Relaxed point defects in Er4Zr3O12 (P-1)

Each is one defect in a periodic cell, named by the atoms that it adds and removes. Nearby atoms may have rearranged, and its site needn't be the most stable one. Unless it was free, the lattice is the bulk crystal's, which may come from another functional.

Er in place of one Zr atom (Er33O96Zr23, charge +1), relaxed in r2SCAN:
152
Lattice="1.966 2.5769 -12.5574 3.0726 -11.1803 -6.2693 -11.5662 1.2884 -6.2788" pbc="T T T"
O -7.027 -5.818 -23.761
O -3.458 -6.72 -22.387
O -6.604 -5.743 -22.34
Er -5.334 -7.329 -21.324
Zr -2.289 -5.712 -20.861
O -1.519 -7.69 -20.769
O -4.221 -5.727 -20.038
O -7.784 -4.25 -19.739
Er -5.58 -3.939 -19.613
O -1.689 -4.211 -19.526
O -8.933 1.922 -19.502
O -5.547 -8.099 -19.218
O 0.712 -8.085 -19.193
O -6.583 -1.833 -19.188
Zr -1.266 -8.593 -18.837
Zr -9.558 3.696 -18.841
O -4.236 -2.801 -18.402
O -1.923 -6.696 -18.198
Er -4.157 -6.881 -18
Er 2.072 -6.901 -17.959
Er -5.145 -0.638 -17.963
O -5.67 -5.17 -17.707
O 0.548 -5.214 -17.737
O -6.711 1.027 -17.705
O -8.226 -3.314 -16.955
O -1.996 -3.261 -16.889
O -9.315 2.821 -16.904
Zr -1.271 -5.246 -16.791
Zr -8.537 0.9 -16.769
Zr -7.48 -5.262 -16.749
Er -4.417 -3.687 -16.354
Er 1.814 -3.686 -16.409
Er -5.461 2.527 -16.394
O -3.344 -5.583 -16.174
O 2.864 -5.558 -16.204
O -4.47 -7.982 -16.134
O 1.764 -8.016 -16.14
O -5.498 -1.739 -16.098
O 0.755 -1.732 -16.13
O -4.364 0.651 -16.144
O -1.166 -6.662 -15.254
O -6.287 -4.26 -15.263
O -0.06 -4.257 -15.288
O -7.35 1.964 -15.265
O -7.447 -6.645 -15.176
O -8.481 -0.445 -15.19
O -2.196 -0.415 -15.207
Er -0.106 -8.561 -15.005
Er -6.326 -8.531 -14.971
Er -7.378 -2.32 -15.007
Er -1.118 -2.306 -14.991
Zr 2.93 -6.968 -14.686
Zr -3.26 -6.991 -14.63
Zr -4.302 -0.755 -14.589
Zr 1.962 -0.791 -14.65
O -2.501 -8.967 -14.493
O 3.779 -8.898 -14.475
O -3.523 -2.726 -14.488
O 2.696 -2.748 -14.488
O -5.075 -7.08 -13.693
O 1.185 -7.036 -13.697
O -6.137 -0.829 -13.665
O 0.163 -0.814 -13.669
Er -6.606 -5.354 -13.382
Er -0.398 -5.347 -13.416
Er -7.713 0.869 -13.39
Er -1.426 0.882 -13.398
O -2.65 -5.502 -13.289
O -9.979 0.752 -13.274
O -3.682 0.73 -13.25
O -8.881 -5.674 -12.998
O -7.583 -3.184 -12.957
O -6.535 -9.408 -12.908
O -0.247 -9.364 -12.925
O -1.278 -3.157 -12.924
Zr 3.021 -3.684 -12.594
Zr -2.216 -9.878 -12.546
Zr 4.05 -9.862 -12.546
Zr -3.255 -3.643 -12.548
O 1.064 -4.196 -12.204
O -5.22 -4.102 -12.176
O -6.29 2.074 -12.182
O 0.005 2.09 -12.195
O -3.883 -1.763 -11.878
O -2.85 -8.017 -11.837
O 3.424 -8.008 -11.797
O 2.404 -1.861 -11.825
Er -5.11 -8.167 -11.685
Er 1.169 -8.173 -11.707
Er -6.147 -1.966 -11.711
Er 0.137 -1.954 -11.705
O -6.51 -6.434 -11.463
O -0.398 -6.494 -11.44
O -7.735 -0.26 -11.431
O -1.426 -0.244 -11.435
Er -8.506 -6.277 -10.709
O -2.985 -4.583 -10.621
O -9.345 -4.265 -10.591
O -10.333 1.69 -10.587
O -4.045 1.674 -10.625
Zr -2.224 -6.56 -10.475
Zr -9.555 -0.291 -10.489
Zr -3.271 -0.302 -10.514
Er -5.392 -5.004 -10.102
Er 0.843 -4.991 -10.126
Er -6.467 1.237 -10.117
Er -0.175 1.225 -10.108
O 0.907 -0.675 -9.875
O -5.367 -0.643 -9.901
O 0.85 -9.25 -9.82
O -4.3 -6.89 -9.836
O 1.965 -6.836 -9.841
O -6.468 -3.051 -9.828
O -0.218 -3.053 -9.842
O -7.325 -5.565 -8.988
O -1.025 -5.556 -8.995
O -9.472 -1.698 -8.952
O -3.19 -1.715 -8.973
O -8.351 0.697 -8.994
O -2.068 0.688 -9.003
O -2.142 -7.959 -8.91
Er -1.041 -9.831 -8.703
Er -8.347 -3.565 -8.712
Er -2.095 -3.595 -8.734
Zr 2.029 -8.235 -8.341
Zr 0.981 -2.06 -8.316
Zr -5.268 -2.038 -8.345
O -4.515 -4.016 -8.196
O 1.753 -4.042 -8.247
O 2.736 -10.199 -8.051
O -7.096 -2.091 -7.393
O -0.864 -2.1 -7.412
O 0.244 -8.346 -7.343
Er -1.38 -6.638 -7.123
Er -8.633 -0.426 -7.126
Er -2.405 -0.393 -7.132
O -4.65 -0.551 -7.001
O -2.269 -4.432 -6.654
Zr -4.22 -4.904 -6.262
Zr 2 -4.879 -6.261
O 0.049 -5.446 -5.935
O -7.241 0.776 -5.909
O -0.99 0.813 -5.898
O 1.361 -3.006 -5.656
O -4.848 -3.04 -5.567
Er -0.878 -3.198 -5.442
O -2.407 -1.504 -5.144
O -4.995 0.389 -4.334
Zr -4.241 -1.588 -4.196
Er -1.17 -0.029 -3.826
O -0.076 -1.914 -3.599
O -3.036 -0.589 -2.702

Er in place of one Zr atom (Er17O48Zr11, charge +1), loosely relaxed in HSE06:
76
Lattice="7.3194 -6.2343 0.0047 7.2576 1.2885 -6.2786 10.5214 4.9459 6.2742" pbc="T T T"
Er 11.62 -3.244 -5.398
O 10.112 -1.552 -5.175
O 14.076 -3.439 -4.939
Er 14.568 -1.323 -4.432
O 7.546 0.251 -4.364
Zr 8.325 -1.648 -4.203
Er 11.397 -0.007 -3.862
O 12.413 -1.904 -3.656
O 11.285 -4.348 -3.582
O 10.327 1.916 -3.568
O 14.501 -3.373 -3.533
O 9.511 -0.596 -2.735
O 15.748 -0.618 -2.702
O 8.351 -2.994 -2.612
O 13.593 3.249 -2.598
Er 8.456 1.285 -2.512
Er 9.448 -4.903 -2.409
Er 14.713 1.373 -2.42
Zr 12.468 -3.297 -2.131
Zr 11.491 2.908 -2.044
O 12.241 0.937 -1.919
O 18.548 0.911 -1.92
O 6.008 1.018 -1.947
O 10.73 -3.399 -1.162
O 9.573 2.863 -1.19
O 15.994 2.844 -1.116
O 13.295 -1.838 -0.931
Er 9.182 -1.679 -0.837
Er 15.504 -1.576 -0.761
Er 14.375 4.534 -0.824
O 19.409 -1.868 -0.649
O 6.918 -2 -0.453
O 8.24 0.468 -0.428
O 20.772 0.501 -0.362
O 1.953 0.49 -0.35
O 14.522 0.54 -0.34
Zr 12.555 0.012 -0.036
Zr 18.827 0.006 0.03
Zr 6.257 0.098 0.027
Zr 17.823 6.063 -0.01
O 4.325 -0.498 0.316
O 10.612 -0.47 0.358
O 16.855 -0.459 0.449
O 23.141 -0.481 0.362
O 5.634 1.934 0.697
O 11.922 1.862 0.688
Er 9.66 1.701 0.817
O 18.195 1.847 0.759
Er 10.694 -4.485 0.858
Er 15.941 1.729 0.872
O 9.3 -2.767 1.075
O 14.376 3.425 1.13
O 15.427 -2.808 1.152
O 12.86 -0.957 1.892
O 19.073 -0.911 1.987
O 6.472 -0.601 1.964
Zr 13.611 -2.906 2.117
Zr 12.54 3.344 2.055
Er 10.419 -1.356 2.431
Er 15.621 4.92 2.439
Er 16.675 -1.34 2.494
O 11.523 -3.222 2.716
O 9.343 0.605 2.699
O 10.46 3.007 2.659
O 16.712 3.038 2.72
O 15.623 0.622 2.754
O 14.794 -1.888 3.592
O 12.636 1.925 3.584
O 13.734 4.339 3.555
Er 13.726 0.047 3.836
Zr 10.528 1.574 4.174
Zr 16.792 1.648 4.212
O 17.514 -0.311 4.503
O 15.009 1.524 5.205
Er 13.441 3.226 5.417
O 11.184 3.031 5.549

Er in place of one Zr atom (Er17O48Zr11, charge -1), loosely relaxed in HSE06:
76
Lattice="7.3194 -6.2343 0.0047 7.2576 1.2885 -6.2786 10.5214 4.9459 6.2742" pbc="T T T"
Er 11.669 -3.249 -5.432
O 10.086 -1.538 -5.162
O 7.538 0.355 -4.356
Er 14.553 -1.576 -4.304
Zr 8.294 -1.615 -4.167
Er 11.391 -0.044 -3.848
O 11.353 -4.371 -3.575
O 12.405 -1.961 -3.63
O 10.317 1.907 -3.567
O 9.494 -0.611 -2.718
O 15.817 -0.564 -2.683
O 13.611 3.229 -2.656
O 8.373 -3.017 -2.618
O 14.626 -3.046 -2.622
Er 9.483 -4.897 -2.434
Er 8.418 1.35 -2.444
Er 14.716 1.334 -2.445
Zr 12.57 -3.336 -2.095
Zr 11.508 2.894 -2.072
O 5.978 0.899 -1.942
O 12.248 0.927 -1.92
O 18.547 0.937 -1.925
O 10.738 -3.426 -1.149
O 9.695 2.834 -1.126
O 15.975 2.82 -1.113
Er 15.413 -1.702 -0.884
Er 9.184 -1.704 -0.826
Er 14.386 4.519 -0.843
O 19.446 -1.861 -0.713
O 13.147 -1.828 -0.75
O 6.928 -1.872 -0.637
O 1.951 0.502 -0.366
O 8.237 0.516 -0.385
O 14.512 0.514 -0.357
O 20.788 0.488 -0.392
Zr 6.273 0.012 0.027
Zr 12.553 0.006 -0.004
Zr 18.818 -0.001 -0.004
O 4.305 -0.514 0.35
O 23.13 -0.553 0.384
O 10.588 -0.46 0.379
O 16.859 -0.502 0.371
O 6.6 -4.391 0.517
O 5.644 1.893 0.694
O 11.93 1.871 0.713
Er 10.71 -4.503 0.837
Er 9.672 1.702 0.829
O 18.207 1.843 0.761
Er 15.951 1.695 0.867
O 9.273 -2.806 1.092
O 15.407 -2.825 1.114
O 14.372 3.384 1.125
O 12.848 -0.929 1.932
O 19.123 -0.922 1.917
O 6.49 -0.77 1.959
Zr 13.597 -2.904 2.074
Zr 12.545 3.338 2.057
Er 10.387 -1.351 2.44
Er 16.666 -1.342 2.429
Er 15.629 4.872 2.455
O 10.453 3.016 2.643
O 11.522 -3.219 2.686
O 9.333 0.626 2.708
O 15.62 0.603 2.743
O 16.731 2.994 2.73
O 14.792 -1.902 3.567
O 12.614 1.928 3.59
O 13.728 4.325 3.556
Er 13.721 0.055 3.831
Zr 10.521 1.61 4.189
O 17.58 -0.408 4.299
Zr 16.815 1.568 4.299
O 14.946 1.55 5.148
Er 13.388 3.241 5.432
O 11.132 3.089 5.514
Zr 17.818 -1.296 6.258

Er in place of one Zr atom (Er17O48Zr11, atomic moments summing to 0.9 μB), loosely relaxed in HSE06:
76
Lattice="7.3194 -6.2343 0.0047 7.2576 1.2885 -6.2786 10.5214 4.9459 6.2742" pbc="T T T"
Er 11.629 -3.262 -5.443
O 10.076 -1.529 -5.165
Er 14.503 -1.544 -4.496
O 7.533 0.366 -4.36
Zr 8.281 -1.613 -4.168
Er 11.367 -0.032 -3.864
O 12.415 -1.944 -3.67
O 11.346 -4.358 -3.573
O 10.319 1.916 -3.567
O 14.728 -2.896 -2.684
O 15.834 -0.659 -2.692
O 9.486 -0.588 -2.729
O 8.372 -3.007 -2.61
O 13.603 3.217 -2.627
Er 8.426 1.371 -2.458
Er 9.475 -4.899 -2.439
Er 14.652 1.362 -2.441
Zr 12.547 -3.283 -2.12
Zr 11.492 2.895 -2.053
O 6.041 1.01 -1.966
O 12.26 0.924 -1.93
O 18.531 0.912 -1.926
O 10.758 -3.409 -1.157
O 9.685 2.817 -1.098
O 15.955 2.81 -1.114
Er 9.192 -1.684 -0.851
Er 15.408 -1.729 -0.777
Er 14.377 4.522 -0.827
O 19.435 -1.867 -0.7
O 13.161 -1.848 -0.732
O 6.935 -1.886 -0.585
O 1.941 0.514 -0.362
O 8.239 0.508 -0.403
O 14.529 0.486 -0.383
O 20.773 0.481 -0.392
Zr 6.278 0.042 0.021
Zr 12.558 0.014 -0.021
Zr 18.81 -0.01 0.001
O 4.311 -0.502 0.328
O 23.122 -0.554 0.394
O 10.601 -0.455 0.352
O 16.85 -0.509 0.394
O 6.558 -4.391 0.451
O 18.192 1.848 0.75
O 5.647 1.879 0.732
O 11.933 1.86 0.706
Er 10.708 -4.509 0.837
Er 9.666 1.672 0.842
Er 15.945 1.696 0.882
O 9.289 -2.783 1.084
O 15.402 -2.849 1.136
O 14.363 3.378 1.136
O 12.827 -0.937 1.926
O 19.101 -0.944 1.93
O 6.5 -0.748 1.947
Zr 13.593 -2.912 2.103
Zr 12.539 3.325 2.068
Er 10.479 -1.353 2.378
Er 16.679 -1.357 2.457
Er 15.624 4.884 2.458
O 10.423 2.96 2.645
O 11.525 -3.227 2.701
O 9.3 0.523 2.724
O 16.726 3.007 2.748
O 15.624 0.594 2.753
O 14.784 -1.911 3.573
O 12.604 1.917 3.601
O 13.727 4.328 3.558
Er 13.722 0.049 3.835
Zr 10.504 1.584 4.208
O 17.588 -0.41 4.295
Zr 16.81 1.562 4.31
O 14.936 1.549 5.145
Er 13.386 3.239 5.425
O 11.122 3.081 5.505
Zr 10.495 4.915 6.243

Er in place of one Zr atom (Er17O48Zr11, charge +2, atomic moments summing to 0.9 μB), loosely relaxed in HSE06:
76
Lattice="7.3194 -6.2343 0.0047 7.2576 1.2885 -6.2786 10.5214 4.9459 6.2742" pbc="T T T"
Er 11.621 -3.253 -5.397
O 10.114 -1.555 -5.178
O 14.104 -3.438 -4.957
Er 14.531 -1.315 -4.439
O 7.55 0.243 -4.362
Zr 8.327 -1.663 -4.193
Er 11.354 0.001 -3.843
O 12.392 -1.903 -3.665
O 11.29 -4.363 -3.585
O 14.5 -3.369 -3.558
O 10.324 1.939 -3.566
O 9.503 -0.58 -2.726
O 15.713 -0.604 -2.722
O 8.372 -3.002 -2.604
O 13.587 3.255 -2.593
Er 8.453 1.314 -2.52
Er 9.487 -4.916 -2.422
Er 14.679 1.371 -2.423
Zr 12.469 -3.283 -2.133
O 6.008 1.023 -1.951
Zr 11.491 2.91 -2.027
O 12.232 0.931 -1.924
O 18.539 0.91 -1.917
O 10.73 -3.392 -1.158
O 9.568 2.866 -1.191
O 15.986 2.828 -1.115
O 13.293 -1.835 -0.934
Er 9.181 -1.669 -0.837
Er 15.503 -1.565 -0.77
Er 14.37 4.517 -0.826
O 19.416 -1.879 -0.623
O 6.886 -1.954 -0.469
O 8.212 0.491 -0.413
O 20.786 0.489 -0.367
O 2.103 0.421 -0.29
O 14.518 0.54 -0.34
Zr 12.55 0.009 -0.035
Zr 18.832 0.005 0.027
Zr 6.272 0.138 -0.012
Zr 17.796 6.022 0.021
O 4.167 -0.415 0.26
O 10.601 -0.46 0.363
O 16.861 -0.457 0.449
O 23.162 -0.506 0.366
O 5.638 1.945 0.698
O 11.919 1.87 0.666
Er 9.664 1.719 0.82
O 18.205 1.846 0.762
Er 10.722 -4.376 0.92
Er 15.946 1.716 0.877
O 9.282 -2.74 1.075
O 14.387 3.421 1.136
O 15.435 -2.792 1.151
O 12.874 -0.955 1.891
O 6.371 -0.602 1.919
O 19.081 -0.907 1.995
Zr 12.538 3.34 2.033
Zr 13.629 -2.895 2.124
Er 10.401 -1.334 2.447
Er 16.699 -1.35 2.488
Er 15.616 4.892 2.46
O 10.465 2.996 2.649
O 11.521 -3.198 2.731
O 9.314 0.612 2.694
O 16.725 3.027 2.729
O 15.669 0.605 2.781
O 14.82 -1.899 3.597
O 12.637 1.897 3.563
O 13.734 4.315 3.56
Er 13.741 0.021 3.821
Zr 10.506 1.561 4.16
Zr 16.822 1.645 4.224
O 17.622 -0.302 4.574
O 15.017 1.5 5.206
Er 13.425 3.099 5.352
O 11.188 3.029 5.528

One interstitial O atom (Er16O49Zr12), loosely relaxed in r2SCAN:
77
Lattice="7.3194 -6.2343 0.0047 7.2576 1.2885 -6.2786 10.5214 4.9459 6.2742" pbc="T T T"
O 13.966 -3.122 -5.573
Er 11.704 -3.267 -5.433
O 10.122 -1.557 -5.168
O 7.545 0.343 -4.325
Zr 14.577 -1.661 -4.205
Zr 8.309 -1.627 -4.211
Er 11.406 -0.068 -3.836
O 12.467 -1.984 -3.671
O 11.34 -4.369 -3.565
O 10.31 1.885 -3.557
O 14.627 -3.072 -2.657
O 8.364 -3.041 -2.679
O 15.772 -0.652 -2.697
O 9.524 -0.644 -2.711
Er 8.449 1.317 -2.45
O 13.622 3.226 -2.492
Er 9.454 -4.925 -2.429
Er 14.677 1.308 -2.434
Zr 12.522 -3.37 -2.081
O 12.267 0.921 -1.955
Zr 11.503 2.872 -1.994
O 5.948 0.844 -1.904
O 18.55 0.899 -1.938
O 10.666 -3.437 -1.162
O 9.645 2.813 -1.106
O 15.973 2.811 -1.098
O 13.087 -1.696 -0.975
Er 9.208 -1.754 -0.845
Er 15.379 -1.72 -0.838
Er 14.384 4.516 -0.787
O 6.958 -1.984 -0.662
O 19.44 -1.881 -0.623
O 8.226 0.461 -0.395
O 14.507 0.502 -0.354
O 20.782 0.49 -0.37
O 1.973 0.485 -0.348
Zr 6.306 -0.191 -0.083
Zr 12.533 0.002 0.005
Zr 18.809 -0.011 0.005
Zr 17.787 6.199 0.012
O 12.835 -3.67 0.305
O 4.319 -0.521 0.341
O 10.569 -0.521 0.406
O 16.838 -0.523 0.364
O 23.136 -0.525 0.41
O 11.867 1.886 0.643
O 18.192 1.847 0.72
Er 15.94 1.684 0.847
Er 10.726 -4.534 0.86
Er 9.624 1.671 0.852
O 9.174 -2.881 1.144
O 14.365 3.366 1.138
O 15.39 -2.836 1.154
O 5.861 1.439 1.273
O 6.563 -1.002 1.937
O 12.855 -0.934 1.929
O 19.068 -0.93 1.952
Zr 12.512 3.33 2.035
Zr 13.633 -2.903 2.223
Er 16.685 -1.365 2.431
Er 10.394 -1.377 2.463
Er 15.612 4.857 2.458
O 11.521 -3.238 2.748
O 9.303 0.577 2.73
O 15.606 0.576 2.719
O 10.429 2.976 2.66
O 16.718 2.985 2.69
O 13.717 4.315 3.549
O 14.811 -1.894 3.618
O 12.614 1.917 3.58
Er 13.71 0.054 3.845
Zr 16.805 1.537 4.195
Zr 10.513 1.579 4.216
O 17.565 -0.418 4.341
O 14.982 1.53 5.15
Er 13.395 3.223 5.423
O 11.151 3.056 5.562

One interstitial O atom (Er16O49Zr12, charge +2), loosely relaxed in r2SCAN:
77
Lattice="7.3194 -6.2343 0.0047 7.2576 1.2885 -6.2786 10.5214 4.9459 6.2742" pbc="T T T"
Er 11.683 -3.202 -5.482
O 13.948 -3.086 -5.542
O 10.134 -1.504 -5.166
Zr 8.29 -1.588 -4.255
O 7.516 0.384 -4.332
Zr 14.57 -1.611 -4.205
Er 11.359 -0.025 -3.822
O 11.31 -4.377 -3.655
O 12.45 -1.925 -3.627
O 10.275 1.933 -3.552
O 8.362 -2.989 -2.693
O 9.482 -0.587 -2.724
O 15.792 -0.647 -2.717
O 14.573 -2.998 -2.616
O 13.618 3.196 -2.62
Er 9.401 -4.897 -2.451
Er 14.709 1.308 -2.449
Er 8.405 1.351 -2.45
Zr 12.459 -3.471 -2.266
O 5.954 0.849 -1.971
Zr 11.491 2.896 -2.034
O 12.248 0.91 -1.911
O 18.546 0.914 -1.941
O 10.703 -3.448 -1.214
O 9.66 2.836 -1.094
O 15.93 2.791 -1.105
Er 9.198 -1.712 -0.882
Er 15.509 -1.715 -0.828
Er 14.382 4.497 -0.784
O 13.087 -2.029 -0.652
O 6.916 -1.885 -0.726
O 19.445 -1.847 -0.717
O 14.486 0.386 -0.41
O 1.943 0.5 -0.377
O 8.204 0.519 -0.361
O 20.787 0.529 -0.363
Zr 6.296 -0.145 -0.089
Zr 18.834 0.016 -0.013
Zr 17.748 6.223 0.01
Zr 12.509 0.18 0.097
O 10.605 -0.51 0.363
O 16.859 -0.507 0.382
O 23.118 -0.526 0.372
O 4.32 -0.396 0.411
O 12.493 -2.765 0.451
O 5.616 2.051 0.549
O 11.86 1.938 0.694
O 18.186 1.872 0.672
Er 10.602 -4.525 0.842
Er 15.941 1.658 0.828
Er 9.597 1.713 0.884
O 9.135 -2.83 1.103
O 14.333 3.347 1.136
O 15.356 -2.817 1.164
O 6.562 -0.913 1.911
O 19.064 -0.921 1.946
O 12.874 -0.802 1.976
Zr 12.52 3.372 2.116
Zr 13.67 -2.797 2.306
Er 15.607 4.828 2.401
Er 10.409 -1.348 2.452
Er 16.713 -1.33 2.457
O 16.716 2.985 2.617
O 11.54 -3.227 2.703
O 9.32 0.587 2.728
O 15.599 0.596 2.717
O 10.421 2.995 2.695
O 12.602 1.97 3.65
O 13.726 4.358 3.56
O 14.823 -1.854 3.662
Er 13.715 0.124 3.874
Zr 16.795 1.585 4.155
O 17.569 -0.363 4.335
Zr 10.512 1.594 4.258
O 14.991 1.601 5.143
Er 13.386 3.289 5.448
O 11.138 3.074 5.61

One interstitial O atom (Er16O49Zr12, charge -1, atomic moments summing to 0.9 μB), loosely relaxed in r2SCAN:
77
Lattice="7.3194 -6.2343 0.0047 7.2576 1.2885 -6.2786 10.5214 4.9459 6.2742" pbc="T T T"
O 13.889 -3.087 -5.646
Er 11.643 -3.273 -5.491
O 10.134 -1.533 -5.221
O 7.57 0.355 -4.409
Zr 8.317 -1.651 -4.276
Zr 14.507 -1.569 -4.328
Er 11.39 -0.006 -3.879
O 11.379 -4.34 -3.605
O 12.457 -1.918 -3.645
O 10.323 1.961 -3.624
O 14.687 -3.011 -2.787
O 9.52 -0.606 -2.772
O 15.581 -0.537 -2.848
O 8.398 -3.011 -2.696
O 13.549 3.316 -2.719
Er 9.486 -4.898 -2.519
Er 8.437 1.328 -2.5
Er 14.616 1.395 -2.483
Zr 11.473 3.079 -2.196
Zr 12.611 -3.329 -2.102
O 6.047 0.913 -2.016
O 12.25 0.982 -1.953
O 17.802 -1.275 -1.697
O 10.763 -3.386 -1.184
O 15.975 2.839 -1.18
O 9.693 2.715 -1.144
Er 9.182 -1.707 -0.888
Er 15.571 -1.654 -0.943
Er 14.445 4.514 -0.873
O 13.251 -1.884 -0.751
O 6.923 -1.907 -0.679
O 20.752 0.425 -0.47
O 1.966 0.512 -0.449
O 8.268 0.455 -0.431
O 14.532 0.543 -0.444
O 12.324 4.079 -0.336
Zr 18.769 -0.147 -0.129
Zr 6.28 0 -0.064
Zr 12.573 -0.01 -0.062
O 4.296 -0.478 0.291
O 23.139 -0.498 0.339
O 10.606 -0.569 0.358
O 16.795 -0.441 0.474
O 5.713 1.865 0.571
Er 10.75 -4.529 0.738
O 18.247 1.806 0.656
Er 9.704 1.642 0.811
O 11.948 1.706 0.845
Er 15.984 1.692 0.813
O 15.481 -2.831 1.032
O 9.112 -2.863 1.072
O 14.488 3.383 1.117
Zr 13.655 -2.843 1.925
O 6.46 -0.86 1.876
O 12.952 -0.9 1.864
O 19.085 -0.882 1.904
Zr 12.578 3.388 1.877
O 11.57 -3.206 2.383
Er 16.688 -1.333 2.444
Er 15.655 4.884 2.397
Er 10.306 -1.402 2.452
O 10.463 3.019 2.586
O 9.296 0.604 2.678
O 15.616 0.639 2.712
O 16.77 3.013 2.659
O 14.821 -1.905 3.512
O 13.754 4.347 3.482
O 12.645 1.97 3.566
Er 13.717 0.073 3.764
Zr 10.542 1.648 4.12
O 11.357 -0.291 4.231
Zr 16.809 1.593 4.204
O 17.569 -0.367 4.309
O 14.971 1.543 5.128
Er 13.39 3.241 5.346
O 11.129 3.096 5.507
Zr 17.854 -1.278 6.248

One interstitial O atom (Er16O49Zr12, charge +1, atomic moments summing to 0.9 μB), loosely relaxed in r2SCAN:
77
Lattice="7.3194 -6.2343 0.0047 7.2576 1.2885 -6.2786 10.5214 4.9459 6.2742" pbc="T T T"
O 13.958 -3.143 -5.543
Er 11.698 -3.261 -5.435
O 10.134 -1.548 -5.163
O 7.532 0.341 -4.319
Zr 14.571 -1.655 -4.213
Zr 8.309 -1.628 -4.22
Er 11.391 -0.067 -3.829
O 11.344 -4.374 -3.569
O 12.473 -1.965 -3.646
O 10.303 1.886 -3.548
O 14.62 -3.068 -2.654
O 8.378 -3.04 -2.684
O 15.769 -0.657 -2.707
O 9.516 -0.639 -2.714
O 13.617 3.213 -2.536
Er 9.442 -4.931 -2.434
Er 8.435 1.309 -2.441
Er 14.69 1.309 -2.435
Zr 12.521 -3.41 -2.126
Zr 11.501 2.868 -2.003
O 5.956 0.841 -1.89
O 12.267 0.9 -1.933
O 18.553 0.892 -1.939
O 10.688 -3.434 -1.153
O 9.65 2.803 -1.099
O 15.96 2.8 -1.101
Er 9.217 -1.748 -0.853
O 13.117 -1.735 -0.931
Er 15.434 -1.72 -0.836
Er 14.379 4.499 -0.783
O 19.438 -1.878 -0.657
O 6.977 -2.034 -0.644
O 8.227 0.43 -0.39
O 1.956 0.477 -0.355
O 14.508 0.477 -0.363
O 20.788 0.495 -0.364
Zr 6.311 -0.255 -0.097
Zr 18.821 -0.009 0.003
Zr 12.528 0.064 0.047
Zr 17.765 6.184 0.019
O 12.751 -3.58 0.253
O 4.322 -0.479 0.37
O 10.586 -0.526 0.405
O 16.851 -0.525 0.371
O 23.124 -0.539 0.406
O 18.191 1.843 0.715
O 11.862 1.898 0.661
Er 15.943 1.674 0.847
Er 10.638 -4.552 0.865
Er 9.609 1.667 0.862
O 9.164 -2.881 1.139
O 5.954 1.578 1.075
O 14.358 3.353 1.145
O 15.368 -2.827 1.15
O 6.558 -0.969 1.924
O 12.859 -0.908 1.938
O 19.075 -0.937 1.955
Zr 12.517 3.335 2.064
Zr 13.636 -2.855 2.254
Er 16.694 -1.367 2.435
Er 10.394 -1.38 2.465
Er 15.611 4.84 2.451
O 11.531 -3.258 2.713
O 9.309 0.568 2.733
O 15.604 0.569 2.72
O 10.425 2.97 2.669
O 16.722 2.978 2.689
O 14.809 -1.891 3.632
O 12.611 1.926 3.605
O 13.724 4.317 3.561
Er 13.717 0.073 3.864
Zr 16.811 1.526 4.183
Zr 10.512 1.574 4.227
O 17.569 -0.423 4.34
O 14.993 1.543 5.154
Er 13.389 3.23 5.436
O 11.149 3.043 5.585
